Relaxed structures: R-3c NdAlO3(01-12) on Cmcm Ta3N5(110)

2 cells of NdAlO3(01-12) on 1 of Ta3N5(110), with [2-1-10] along [1-10]; the film is strained by +3.0% and −2.7% in the plane and −0.4% along its normal. The learned potential PET-MAD placed the film on the substrate, for up to three pairs of terminations. DFT then relaxed up to 6 Å on each side of the interface, with the rest of the substrate held and the rest of the film rigid, and the same atoms of each slab alone.

The interface (20 Al, 70 N, 20 Nd, 60 O and 42 Ta atoms), relaxed in r2SCAN+rVV10:
212
Lattice="5.4743 0 0 0 10.272 0 0 0 57.6" pbc="T T F"
N 0.017 5.902 6.59
N 0.022 9.509 6.593
N 0.725 2.568 6.894
Ta 0.86 7.705 7.126
Ta 1.366 0.642 7.312
Ta 1.364 4.5 7.311
N 2.422 6.398 7.434
N 2.427 9.009 7.429
N 3.302 1.212 7.793
N 3.303 3.927 7.789
Ta 4.069 5.758 8.07
Ta 4.071 9.65 8.071
Ta 4.644 2.568 8.346
N 5.16 7.705 8.618
N 0.367 0.751 8.88
N 0.366 4.384 8.879
N 3.914 5.898 10.184
N 3.913 9.512 10.184
N 4.569 2.568 10.44
Ta 4.955 7.702 10.644
Ta 0.092 0.607 10.872
Ta 0.092 4.526 10.872
N 0.919 6.36 11.225
N 0.922 9.046 11.225
N 1.83 1.224 11.492
N 1.83 3.912 11.492
Ta 2.659 5.753 11.806
Ta 2.659 9.655 11.806
Ta 3.265 2.568 12.035
N 3.649 7.704 12.18
N 4.333 0.757 12.439
N 4.333 4.379 12.439
N 2.53 5.893 13.828
N 2.53 9.515 13.828
N 3.214 2.568 14.086
Ta 3.597 7.704 14.231
Ta 4.203 0.617 14.461
Ta 4.203 4.519 14.461
N 5.033 6.36 14.774
N 5.033 9.048 14.774
N 0.459 1.224 15.115
N 0.459 3.912 15.115
Ta 1.289 5.753 15.429
Ta 1.289 9.655 15.429
Ta 1.895 2.568 15.658
N 2.278 7.704 15.803
N 2.962 0.757 16.062
N 2.962 4.379 16.062
N 1.159 5.893 17.451
N 1.159 9.515 17.451
N 1.843 2.568 17.71
Ta 2.226 7.704 17.855
Ta 2.832 0.617 18.084
Ta 2.832 4.519 18.084
N 3.662 6.36 18.398
N 3.662 9.048 18.398
N 4.563 1.224 18.739
N 4.563 3.912 18.739
Ta 5.392 5.753 19.053
Ta 5.392 9.655 19.053
Ta 0.524 2.568 19.282
N 0.907 7.704 19.427
N 1.591 0.757 19.686
N 1.591 4.379 19.686
N 5.263 5.893 21.074
N 5.263 9.515 21.074
N 0.472 2.568 21.333
Ta 0.856 7.704 21.478
Ta 1.462 0.617 21.707
Ta 1.462 4.519 21.707
N 2.291 6.36 22.021
N 2.291 9.048 22.021
N 3.192 1.224 22.362
N 3.192 3.912 22.362
Ta 4.021 5.753 22.676
Ta 4.021 9.655 22.676
Ta 4.627 2.568 22.905
N 5.011 7.704 23.05
N 0.221 0.757 23.309
N 0.221 4.379 23.309
N 3.892 5.893 24.698
N 3.892 9.515 24.698
N 4.576 2.568 24.956
Ta 4.959 7.704 25.102
Ta 0.091 0.617 25.331
Ta 0.091 4.519 25.331
N 0.919 6.361 25.656
N 0.919 9.047 25.653
N 1.823 1.206 25.958
N 1.824 3.929 25.956
Ta 2.66 5.795 26.333
Ta 2.658 9.612 26.334
Ta 3.213 2.568 26.41
N 3.642 7.703 26.72
N 4.315 0.726 26.916
N 4.314 4.41 26.916
N 3.159 2.571 28.414
N 2.476 5.892 28.372
N 2.468 9.509 28.369
Ta 4.19 0.597 28.926
Ta 4.186 4.527 28.927
Ta 3.449 7.704 28.872
N 0.434 3.913 29.516
N 0.416 1.226 29.555
N 4.881 6.327 29.638
N 4.891 9.071 29.615
Ta 1.976 2.568 29.878
Ta 1.258 5.755 30.076
Ta 1.262 9.651 30.087
N 2.104 7.702 30.319
N 2.916 0.908 30.5
N 2.926 4.209 30.522
O 0.985 5.468 31.979
O 0.99 9.946 31.991
Nd 4.091 5.275 32.275
Nd 4.095 10.223 32.289
O 2.681 1.329 33.656
Al 1.316 0.009 33.818
O 2.703 3.946 33.757
Al 1.317 5.259 33.814
O 2.778 6.489 33.751
O 5.283 1.31 33.937
O 2.796 9.066 33.855
Al 3.927 2.61 34.031
O 5.29 3.916 33.982
O 5.346 6.483 34.153
Al 4.012 7.749 34.187
O 5.352 9.023 34.204
Nd 1.224 2.638 35.635
O 1.527 0.134 35.74
O 1.53 5.207 35.74
Nd 3.968 0.065 35.825
O 3.716 2.554 35.811
Nd 3.963 5.179 35.811
Nd 1.261 7.764 35.773
O 3.699 7.677 35.906
O 5.306 3.944 37.4
O 5.314 9.089 37.424
O 5.427 1.391 37.511
O 5.441 6.517 37.538
Al 1.262 0.05 37.648
Al 1.262 5.16 37.649
Al 3.988 2.617 37.674
Al 3.998 7.749 37.7
O 2.562 3.832 37.789
O 2.562 8.968 37.789
O 2.674 1.287 37.901
O 2.674 6.423 37.901
Nd 4.012 0.031 39.539
Nd 1.253 2.59 39.528
O 4.242 2.694 39.531
O 1.024 5.062 39.534
Nd 4.012 5.167 39.539
Nd 1.253 7.726 39.528
O 4.242 7.83 39.531
O 1.024 10.198 39.534
O 2.592 1.333 41.164
O 2.592 6.47 41.164
O 2.703 3.925 41.278
O 2.703 9.061 41.278
Al 1.264 0.007 41.399
Al 4.001 2.575 41.398
Al 1.264 5.143 41.399
Al 4.001 7.71 41.398
O 5.299 1.224 41.52
O 5.299 6.361 41.52
O 5.411 3.816 41.633
O 5.411 8.951 41.633
O 1.504 0.087 43.262
O 3.761 2.455 43.266
Nd 1.275 2.56 43.27
Nd 3.99 5.119 43.259
O 1.504 5.223 43.262
O 3.761 7.591 43.266
Nd 1.275 7.696 43.27
Nd 3.99 10.255 43.259
O 5.33 3.862 44.895
O 5.33 8.998 44.895
O 5.441 1.318 45.01
O 5.441 6.454 45.01
Al 4.001 2.535 45.13
Al 1.264 5.103 45.13
Al 4.001 7.671 45.13
Al 1.264 10.239 45.13
O 2.58 3.781 45.257
O 2.58 8.917 45.257
O 2.676 1.214 45.354
O 2.676 6.35 45.354
O 4.249 2.589 46.962
Nd 4.021 5.109 47.007
O 4.249 7.725 46.962
Nd 4.021 10.245 47.007
Nd 1.298 2.518 47.13
O 1.042 5.056 47.095
Nd 1.298 7.654 47.13
O 1.042 10.192 47.095
Al 4.045 2.544 48.731
Al 4.045 7.68 48.731
O 2.707 1.258 48.793
O 2.705 3.822 48.834
O 2.707 6.394 48.793
O 2.705 8.958 48.834
O 5.249 1.226 49.07
Al 1.16 5.086 49.114
O 5.249 6.362 49.07
Al 1.16 10.222 49.114
O 5.25 3.821 49.156
O 5.25 8.957 49.156
Nd 3.717 5.118 50.608
Nd 3.717 10.254 50.608
O 1.616 0.001 50.882
O 1.616 5.137 50.882

The strained slab of R-3c NdAlO3(01-12) alone (20 Al, 20 Nd and 60 O atoms), relaxed in r2SCAN+rVV10:
100
Lattice="5.4743 0 0 0 10.272 0 0 0 32" pbc="T T F"
O 0.87 0.019 6.589
O 0.87 5.155 6.589
Nd 4.199 0.037 6.945
Nd 4.199 5.173 6.945
Al 1.336 0.08 8.325
O 2.74 1.356 8.252
Al 1.336 5.215 8.325
O 2.74 6.492 8.252
O 2.749 3.941 8.379
O 2.749 9.077 8.379
O 5.274 1.336 8.671
Al 3.938 2.616 8.726
O 5.275 3.899 8.715
O 5.274 6.472 8.671
Al 3.938 7.752 8.726
O 5.275 9.035 8.715
O 1.518 0.112 10.319
Nd 1.208 2.643 10.303
O 1.518 5.248 10.319
Nd 1.208 7.779 10.303
Nd 3.94 0.059 10.425
Nd 3.94 5.195 10.425
O 3.656 2.551 10.467
O 3.656 7.687 10.467
O 5.286 3.951 12.005
O 5.286 9.087 12.005
O 5.404 1.39 12.118
O 5.404 6.526 12.118
Al 1.238 0.045 12.24
Al 1.238 5.182 12.24
Al 3.96 2.621 12.287
Al 3.96 7.757 12.287
O 2.532 3.84 12.39
O 2.532 8.976 12.39
O 2.644 1.295 12.502
O 2.644 6.431 12.502
Nd 3.982 0.039 14.14
Nd 1.223 2.598 14.129
O 4.212 2.702 14.132
O 0.994 5.07 14.135
Nd 3.982 5.175 14.14
Nd 1.223 7.734 14.129
O 4.212 7.838 14.132
O 0.994 10.206 14.135
O 2.562 1.341 15.765
O 2.562 6.477 15.765
O 2.674 3.933 15.879
O 2.674 9.069 15.879
Al 1.234 0.015 16
Al 3.971 2.582 15.999
Al 1.234 5.151 16
Al 3.971 7.718 15.999
O 5.269 1.232 16.121
O 5.269 6.368 16.121
O 5.381 3.823 16.234
O 5.381 8.959 16.234
O 1.475 0.095 17.863
O 3.731 2.463 17.867
Nd 1.245 2.568 17.871
Nd 3.961 5.127 17.86
O 1.475 5.231 17.863
O 3.731 7.599 17.867
Nd 1.245 7.704 17.871
Nd 3.961 10.263 17.86
O 5.3 3.87 19.496
O 5.3 9.006 19.496
O 5.411 1.326 19.61
O 5.411 6.462 19.61
Al 3.971 2.543 19.731
Al 1.234 5.111 19.731
Al 3.971 7.679 19.731
Al 1.234 10.247 19.731
O 2.55 3.789 19.858
O 2.55 8.925 19.858
O 2.646 1.222 19.955
O 2.646 6.358 19.955
O 4.219 2.597 21.563
Nd 3.992 5.117 21.608
O 4.219 7.733 21.563
Nd 3.992 10.253 21.608
Nd 1.268 2.526 21.731
O 1.012 5.064 21.696
Nd 1.268 7.662 21.731
O 1.012 10.2 21.696
Al 4.015 2.552 23.332
Al 4.015 7.688 23.332
O 2.677 1.266 23.394
O 2.675 3.83 23.435
O 2.677 6.402 23.394
O 2.675 8.966 23.435
O 5.219 1.234 23.671
Al 1.13 5.094 23.715
O 5.219 6.37 23.671
Al 1.13 10.23 23.715
O 5.22 3.829 23.757
O 5.22 8.965 23.757
Nd 3.687 5.126 25.209
Nd 3.687 10.262 25.209
O 1.586 0.009 25.483
O 1.586 5.145 25.483
